Relaxed structures: monolayer PbI2 on NiTe2

The learned potential PET-MAD placed the sheet on the contact. DFT then relaxed the sheet and the contact's outer planes.

The sheet on a slab of the contact (I6Ni8Pb3Te16), relaxed in r2SCAN+rVV10:
33
Lattice="0 7.8908 0 -6.8336 -3.9454 0 0 0 29.1672" pbc="T T F"
Te -5.695 -1.973 7.037
Te -2.278 0 7.037
Te -5.695 1.973 7.037
Te -2.278 3.945 7.037
Ni -4.556 0 8.315
Ni -1.139 1.973 8.315
Ni -4.556 3.945 8.315
Ni -1.139 5.918 8.315
Te -3.417 -1.973 9.565
Te 0 0 9.565
Te -3.417 1.973 9.565
Te 0 3.945 9.565
Te -5.687 -1.946 12.253
Te -2.259 -0.002 12.258
Te -5.684 1.991 12.266
Te -2.28 3.957 12.262
Ni -4.534 0.017 13.509
Ni -1.131 1.98 13.503
Ni -4.561 3.977 13.51
Ni -1.128 5.915 13.513
Te -3.397 -1.954 14.801
Te -6.804 -0.009 14.775
Te -0.012 -0.003 14.791
Te -3.418 2.019 14.761
I -5.352 -2.891 18.379
I -3.12 0.969 18.419
I -0.88 5.028 18.398
Pb -3.12 -1.603 20.334
Pb -5.397 2.359 20.272
Pb -0.831 2.353 20.261
I -5.437 -0.257 22.174
I -0.806 -0.249 22.171
I -3.105 3.614 22.176

The sheet on a slab of the contact (I18Ni26Pb9Te52), relaxed in r2SCAN+rVV10:
105
Lattice="13.6672 0 0 -6.8336 11.8361 0 0 0 29.716" pbc="T T F"
Te 5.782 0.303 7.069
Te 9.462 1.214 7.069
Te -0.526 2.124 7.069
Te 3.154 3.035 7.069
Te 6.834 3.945 7.069
Te 10.513 4.856 7.069
Te 0.526 5.766 7.069
Te 4.205 6.677 7.069
Te 7.885 7.587 7.069
Te -2.103 8.498 7.069
Te 1.577 9.408 7.069
Te 5.257 10.319 7.069
Te -4.731 11.229 7.069
Ni 11.565 0.607 8.428
Ni 1.577 1.518 8.428
Ni 5.257 2.428 8.428
Ni 8.936 3.338 8.428
Ni -1.051 4.249 8.428
Ni 2.628 5.159 8.428
Ni 6.308 6.07 8.428
Ni -3.68 6.98 8.428
Ni 0 7.891 8.428
Ni 3.68 8.801 8.428
Ni 7.359 9.712 8.428
Ni -2.628 10.622 8.428
Ni 1.051 11.533 8.428
Te 0 0 9.739
Te 3.68 0.91 9.739
Te 7.359 1.821 9.739
Te 11.039 2.731 9.739
Te 1.051 3.642 9.739
Te 4.731 4.552 9.739
Te 8.411 5.463 9.739
Te -1.577 6.373 9.739
Te 2.103 7.284 9.739
Te 5.782 8.194 9.739
Te -4.205 9.105 9.739
Te -0.526 10.015 9.739
Te 3.154 10.926 9.739
Te 9.443 1.203 12.523
Te -0.527 2.129 12.487
Te 3.168 3.051 12.533
Te 6.822 3.951 12.55
Te 10.491 4.867 12.529
Te 0.522 5.782 12.543
Te 5.259 10.294 12.52
Te -4.716 11.225 12.536
Te 5.785 0.305 12.571
Te 4.206 6.673 12.555
Te 7.88 7.582 12.554
Te -2.106 8.504 12.579
Te 1.572 9.396 12.57
Ni 11.568 0.597 13.791
Ni 1.579 1.532 13.807
Ni 8.925 3.329 13.836
Ni -1.068 4.249 13.81
Ni 7.367 9.713 13.844
Ni 5.256 2.438 13.87
Ni 2.622 5.167 13.857
Ni 6.303 6.07 13.874
Ni -3.691 6.981 13.87
Ni -0.008 7.889 13.888
Ni 3.687 8.791 13.864
Ni -2.626 10.632 13.884
Ni 1.054 11.523 13.871
Te 0.006 0.025 15.148
Te 11.039 2.703 15.146
Te 3.657 0.939 15.209
Te 7.365 1.809 15.22
Te 1.017 3.645 15.165
Te 4.713 4.56 15.232
Te 8.409 5.439 15.215
Te -1.598 6.347 15.214
Te 2.099 7.284 15.235
Te 5.802 8.209 15.224
Te -4.207 9.117 15.229
Te 3.188 10.927 15.191
Te -0.524 10.016 15.253
I 1.985 3.386 18.908
I 6.49 3.424 18.879
I 11.054 3.448 18.919
I 4.21 7.333 18.881
I 8.764 7.334 18.876
I -0.309 7.361 18.866
I -2.623 11.261 18.866
I 1.896 11.324 18.879
I 6.463 11.258 18.917
Pb 1.942 0.751 20.779
Pb 6.472 0.779 20.764
Pb 11.03 0.78 20.783
Pb -0.316 4.734 20.781
Pb 4.228 4.721 20.797
Pb 8.762 4.725 20.797
Pb 6.487 8.641 20.784
Pb -2.612 8.651 20.755
Pb 1.939 8.677 20.765
I -0.341 2.088 22.645
I -0.347 9.984 22.646
I 4.189 2.08 22.671
I 8.747 2.078 22.665
I -2.6 6.023 22.661
I 6.497 6.028 22.701
I 1.947 6.066 22.671
I -4.883 9.952 22.656
I 4.221 9.994 22.661
